Relaxed surfaces of NiMn7O16 (P2/m)

Miller indices refer to the conventional cell with roughly a = 8.8 Å, b = 5.7 Å, c = 4.4 Å, beta = 90.1°. A slab's termination, or an adsorbate's site, needn't be the most stable one. Unless it was free, the lattice is the bulk crystal's, which may come from another functional.

A (201) slab with NH3 added as an adsorbate (3 H, 42 Mn, 1 N, 6 Ni and 96 O atoms), relaxed in r2SCAN with the first 48 atoms held:
148
Lattice="11.43 0 0 0 12.3592 0 0 0 22.9069" pbc="T T F"
O 8.569 0.001 5.936
O 2.852 6.149 5.887
O 8.572 6.14 5.915
O 5.725 6.165 5.933
O 11.41 6.165 5.934
O 2.853 12.355 5.899
O 5.728 12.338 5.968
O 11.411 12.338 5.968
O 1.426 4.232 6.946
O 4.283 4.231 6.948
O 7.142 4.235 6.944
O 9.992 4.237 6.943
O 1.452 8.071 6.94
O 4.256 8.07 6.941
O 1.452 10.41 6.893
O 4.256 10.408 6.892
O 7.167 10.41 6.912
O 9.972 10.409 6.912
O 1.426 1.885 7
O 4.282 1.886 7.001
O 7.144 1.881 7.001
O 9.99 1.882 6.998
Mn 1.438 6.18 7.019
Mn 4.266 6.185 7.02
O 7.167 8.069 6.956
O 9.973 8.068 6.962
Mn 1.448 12.299 7.037
Mn 4.264 12.291 7.039
Mn 7.112 6.179 7.06
Mn 10.02 6.181 7.059
Ni 0.003 9.242 7.082
Ni 5.707 9.242 7.08
Mn 7.124 12.297 7.085
Mn 10.018 12.293 7.085
Mn 0.003 3.062 7.192
Mn 2.857 3.064 7.217
Mn 5.698 3.062 7.194
Mn 8.57 3.064 7.223
Mn 2.852 9.244 7.199
Mn 8.569 9.243 7.223
O 2.854 6.157 8.317
O 5.742 6.156 8.31
O 8.57 6.158 8.327
O 11.407 6.155 8.31
O 2.858 12.278 8.324
O 5.734 12.278 8.328
O 8.572 12.275 8.337
O 11.406 12.28 8.328
O 0.019 3.123 8.971
O 2.855 3.1 8.993
O 5.712 3.125 8.969
O 8.568 3.105 8.985
O 2.857 9.319 8.993
O 5.711 9.301 9.024
O 8.571 9.317 9.009
O 11.427 9.301 9.025
O 1.42 1.205 10.139
O 4.293 1.206 10.133
O 7.14 1.212 10.126
O 10.002 1.212 10.119
Mn 2.854 0.003 10.205
Ni 5.729 0.003 10.2
Mn 8.569 0.004 10.2
Ni 11.415 0.003 10.2
Mn 7.107 3.084 10.193
Mn 10.027 3.077 10.189
O 1.425 4.967 10.238
O 4.285 4.967 10.234
O 7.144 4.961 10.226
O 9.997 4.959 10.223
Mn 2.862 6.187 10.205
Mn 5.725 6.184 10.199
Mn 8.578 6.185 10.2
Mn 11.422 6.185 10.198
O 1.42 7.409 10.173
O 4.29 7.409 10.177
O 7.146 7.41 10.178
O 9.995 7.412 10.182
Mn 1.399 9.286 10.178
Mn 4.306 9.293 10.18
Mn 7.112 9.283 10.197
Mn 10.023 9.29 10.201
Mn 1.425 3.082 10.252
Mn 4.28 3.074 10.251
O 1.414 11.157 10.271
O 4.299 11.155 10.278
O 7.141 11.154 10.275
O 10.001 11.154 10.281
O 2.857 3.046 11.435
O 8.572 3.047 11.385
O 5.715 3.062 11.368
O 11.423 3.06 11.367
O 0.011 9.245 11.437
O 5.719 9.241 11.439
O 2.854 9.268 11.419
O 8.568 9.265 11.418
O 2.858 0.082 12.086
O 5.738 0.082 12.08
O 8.572 0.093 12.069
O 11.403 0.081 12.079
O 2.855 6.244 12.094
O 5.745 6.236 12.099
O 8.569 6.224 12.081
O 11.403 6.238 12.099
Mn 8.57 3.125 13.165
Mn 0.005 9.31 13.219
Mn 2.857 9.308 13.192
Mn 5.695 9.31 13.217
Mn 8.57 9.306 13.186
Mn 7.125 0.072 13.321
Mn 10.016 0.074 13.32
Ni 5.724 3.13 13.285
Ni 11.417 3.129 13.282
Mn 7.115 6.197 13.348
Mn 10.018 6.193 13.348
Mn 1.442 0.079 13.364
Mn 4.27 0.085 13.362
Mn 2.852 3.135 13.362
O 1.413 4.312 13.375
O 4.294 4.312 13.374
O 7.171 4.304 13.432
O 9.969 4.305 13.421
Mn 1.429 6.19 13.379
Mn 4.274 6.184 13.378
O 1.429 10.488 13.416
O 4.279 10.488 13.414
O 7.143 10.488 13.406
O 9.99 10.488 13.411
O 1.415 1.958 13.484
O 4.294 1.959 13.487
O 7.171 1.961 13.49
O 9.97 1.962 13.49
O 1.428 8.139 13.481
O 4.28 8.139 13.483
O 7.141 8.139 13.477
O 9.993 8.136 13.476
O 5.732 0.028 14.447
O 11.407 0.028 14.447
O 8.569 0.011 14.471
O 2.853 0.06 14.511
O 2.852 6.154 14.53
O 5.727 6.199 14.481
O 8.572 6.224 14.493
O 11.408 6.199 14.48
N 2.852 3.308 15.372
H 2.843 4.316 15.545
H 2.033 2.856 15.764
H 3.682 2.874 15.761

A (201) slab with NH3 added as an adsorbate (3 H, 42 Mn, 1 N, 6 Ni and 96 O atoms), relaxed in r2SCAN with the first 48 atoms held:
148
Lattice="11.43 0 0 0 12.3592 0 0 0 22.9069" pbc="T T F"
O 8.569 0.001 5.936
O 2.852 6.149 5.887
O 8.572 6.14 5.915
O 5.725 6.165 5.933
O 11.41 6.165 5.934
O 2.853 12.355 5.899
O 5.728 12.338 5.968
O 11.411 12.338 5.968
O 1.426 4.232 6.946
O 4.283 4.231 6.948
O 7.142 4.235 6.944
O 9.992 4.237 6.943
O 1.452 8.071 6.94
O 4.256 8.07 6.941
O 1.452 10.41 6.893
O 4.256 10.408 6.892
O 7.167 10.41 6.912
O 9.972 10.409 6.912
O 1.426 1.885 7
O 4.282 1.886 7.001
O 7.144 1.881 7.001
O 9.99 1.882 6.998
Mn 1.438 6.18 7.019
Mn 4.266 6.185 7.02
O 7.167 8.069 6.956
O 9.973 8.068 6.962
Mn 1.448 12.299 7.037
Mn 4.264 12.291 7.039
Mn 7.112 6.179 7.06
Mn 10.02 6.181 7.059
Ni 0.003 9.242 7.082
Ni 5.707 9.242 7.08
Mn 7.124 12.297 7.085
Mn 10.018 12.293 7.085
Mn 0.003 3.062 7.192
Mn 2.857 3.064 7.217
Mn 5.698 3.062 7.194
Mn 8.57 3.064 7.223
Mn 2.852 9.244 7.199
Mn 8.569 9.243 7.223
O 2.854 6.157 8.317
O 5.742 6.156 8.31
O 8.57 6.158 8.327
O 11.407 6.155 8.31
O 2.858 12.278 8.324
O 5.734 12.278 8.328
O 8.572 12.275 8.337
O 11.406 12.28 8.328
O 0.011 3.121 8.975
O 2.854 3.098 8.992
O 5.719 3.123 8.974
O 8.569 3.1 8.993
O 2.852 9.313 8.988
O 5.711 9.298 9.012
O 8.576 9.313 9.005
O 11.424 9.298 9.022
O 1.416 1.209 10.136
O 4.297 1.209 10.13
O 7.141 1.212 10.129
O 10.001 1.213 10.124
Mn 2.853 0.002 10.2
Ni 5.73 0.003 10.201
Mn 8.571 0.002 10.2
Ni 11.414 0.004 10.204
Mn 1.399 3.081 10.23
Mn 4.306 3.074 10.228
Mn 7.113 3.082 10.211
Mn 10.024 3.075 10.207
O 1.423 4.958 10.229
O 4.288 4.959 10.225
O 7.147 4.956 10.222
O 9.995 4.953 10.22
Mn 2.861 6.182 10.202
Mn 5.727 6.181 10.201
Mn 8.579 6.181 10.201
Mn 11.42 6.181 10.205
O 1.418 7.4 10.183
O 4.289 7.401 10.18
O 7.145 7.404 10.181
O 9.999 7.405 10.192
Mn 1.375 9.282 10.195
Mn 4.302 9.29 10.161
Mn 7.116 9.281 10.178
Mn 10.05 9.287 10.22
O 1.413 11.158 10.269
O 4.297 11.157 10.275
O 7.141 11.154 10.275
O 10.003 11.155 10.281
O 2.856 3.048 11.418
O 8.573 3.048 11.404
O 5.711 3.066 11.386
O 11.427 3.065 11.386
O 5.719 9.239 11.419
O 2.861 9.261 11.393
O 8.561 9.26 11.396
O 0.009 9.248 11.451
O 2.858 0.097 12.086
O 5.735 0.093 12.081
O 8.572 0.102 12.071
O 11.406 0.094 12.084
O 2.855 6.201 12.095
O 5.742 6.201 12.1
O 8.569 6.197 12.083
O 11.407 6.203 12.104
Mn 2.85 3.12 13.212
Mn 8.57 3.119 13.188
Mn 2.861 9.3 13.153
Mn 5.692 9.302 13.193
Mn 8.552 9.299 13.152
Mn 7.121 0.069 13.323
Mn 10.016 0.068 13.315
Ni 0.003 3.121 13.327
Ni 5.707 3.121 13.327
Mn 7.11 6.184 13.348
Mn 10.019 6.183 13.347
Mn 11.428 9.309 13.349
Mn 1.452 0.063 13.367
Mn 4.265 0.073 13.37
Mn 1.442 6.189 13.391
Mn 4.266 6.177 13.39
O 9.958 8.127 13.448
O 1.46 10.489 13.369
O 4.284 10.481 13.39
O 7.136 10.484 13.389
O 9.953 10.488 13.369
O 1.448 1.952 13.528
O 4.256 1.957 13.523
O 7.168 1.955 13.501
O 9.975 1.952 13.51
O 1.449 4.295 13.478
O 4.255 4.291 13.47
O 7.168 4.292 13.457
O 9.974 4.297 13.456
O 1.456 8.129 13.451
O 4.284 8.13 13.452
O 7.134 8.128 13.452
O 5.729 0.024 14.445
O 2.856 0.012 14.514
O 2.856 6.209 14.528
O 5.725 6.196 14.48
O 8.568 6.232 14.494
O 11.409 6.231 14.486
O 11.411 12.333 14.462
O 8.564 12.356 14.473
N 0.011 9.476 15.361
H 0.009 10.484 15.539
H 0.841 9.041 15.748
H 10.626 9.031 15.768

A (201) slab (42 Mn, 6 Ni and 96 O atoms), relaxed in r2SCAN with the first 48 atoms held:
144
Lattice="11.43 0 0 0 12.3592 0 0 0 22.9069" pbc="T T F"
O 8.569 0.001 5.936
O 2.852 6.149 5.887
O 8.572 6.14 5.915
O 5.725 6.165 5.933
O 11.41 6.165 5.934
O 2.853 12.355 5.899
O 5.728 12.338 5.968
O 11.411 12.338 5.968
O 1.426 4.232 6.946
O 4.283 4.231 6.948
O 7.142 4.235 6.944
O 9.992 4.237 6.943
O 1.452 8.071 6.94
O 4.256 8.07 6.941
O 1.452 10.41 6.893
O 4.256 10.408 6.892
O 7.167 10.41 6.912
O 9.972 10.409 6.912
O 1.426 1.885 7
O 4.282 1.886 7.001
O 7.144 1.881 7.001
O 9.99 1.882 6.998
Mn 1.438 6.18 7.019
Mn 4.266 6.185 7.02
O 7.167 8.069 6.956
O 9.973 8.068 6.962
Mn 1.448 12.299 7.037
Mn 4.264 12.291 7.039
Mn 7.112 6.179 7.06
Mn 10.02 6.181 7.059
Ni 0.003 9.242 7.082
Ni 5.707 9.242 7.08
Mn 7.124 12.297 7.085
Mn 10.018 12.293 7.085
Mn 0.003 3.062 7.192
Mn 2.857 3.064 7.217
Mn 5.698 3.062 7.194
Mn 8.57 3.064 7.223
Mn 2.852 9.244 7.199
Mn 8.569 9.243 7.223
O 2.854 6.157 8.317
O 5.742 6.156 8.31
O 8.57 6.158 8.327
O 11.407 6.155 8.31
O 2.858 12.278 8.324
O 5.734 12.278 8.328
O 8.572 12.275 8.337
O 11.406 12.28 8.328
O 0.011 3.118 8.975
O 2.854 3.095 8.991
O 5.72 3.12 8.973
O 8.569 3.098 8.992
O 2.857 9.313 8.993
O 5.711 9.295 9.023
O 8.572 9.312 9.007
O 11.427 9.296 9.024
O 1.416 1.206 10.14
O 4.298 1.207 10.133
O 7.141 1.21 10.133
O 10.002 1.21 10.127
Mn 2.854 0.001 10.204
Ni 5.73 0.001 10.203
Mn 8.57 0.001 10.203
Ni 11.414 0 10.204
Mn 1.399 3.079 10.23
Mn 4.306 3.072 10.228
Mn 7.112 3.081 10.211
Mn 10.023 3.074 10.207
O 1.422 4.958 10.227
O 4.288 4.958 10.223
O 7.146 4.955 10.222
O 9.996 4.953 10.218
Mn 2.862 6.18 10.204
Mn 5.727 6.18 10.204
Mn 8.578 6.18 10.204
Mn 11.421 6.18 10.204
O 1.422 7.402 10.181
O 4.289 7.402 10.184
O 7.146 7.405 10.185
O 9.996 7.407 10.19
Mn 1.399 9.281 10.177
Mn 4.306 9.289 10.18
Mn 7.112 9.28 10.197
Mn 10.023 9.287 10.201
O 1.416 11.155 10.267
O 4.297 11.153 10.274
O 7.14 11.151 10.274
O 10.001 11.15 10.279
O 2.858 3.048 11.415
O 8.572 3.048 11.4
O 5.711 3.066 11.385
O 11.427 3.064 11.384
O 0.011 9.244 11.432
O 5.72 9.24 11.435
O 2.854 9.265 11.416
O 8.568 9.263 11.415
O 2.858 0.082 12.083
O 5.735 0.081 12.08
O 8.572 0.086 12.07
O 11.406 0.079 12.079
O 2.854 6.203 12.091
O 5.741 6.203 12.098
O 8.569 6.201 12.081
O 11.407 6.205 12.098
Mn 2.852 3.117 13.209
Mn 8.569 3.117 13.185
Mn 0.004 9.299 13.216
Mn 2.857 9.297 13.19
Mn 5.698 9.299 13.214
Mn 8.57 9.297 13.184
Mn 7.124 0.064 13.322
Mn 10.018 0.066 13.321
Ni 0.003 3.119 13.326
Ni 5.708 3.118 13.328
Mn 7.111 6.182 13.348
Mn 10.02 6.178 13.349
Mn 1.448 0.063 13.37
Mn 4.264 0.069 13.368
O 9.972 4.292 13.445
Mn 1.437 6.182 13.389
Mn 4.266 6.174 13.388
O 1.426 10.476 13.408
O 4.282 10.474 13.405
O 7.144 10.479 13.406
O 9.99 10.479 13.41
O 1.452 1.951 13.514
O 4.256 1.952 13.516
O 7.168 1.95 13.494
O 9.972 1.952 13.496
O 1.451 4.29 13.469
O 4.256 4.29 13.467
O 7.167 4.291 13.454
O 1.425 8.128 13.46
O 4.283 8.129 13.46
O 7.142 8.126 13.464
O 9.992 8.123 13.462
O 5.728 0.022 14.439
O 11.411 0.022 14.439
O 2.854 0.005 14.508
O 8.569 0.001 14.472
O 2.851 6.212 14.52
O 5.724 6.196 14.475
O 8.573 6.219 14.493
O 11.409 6.195 14.474
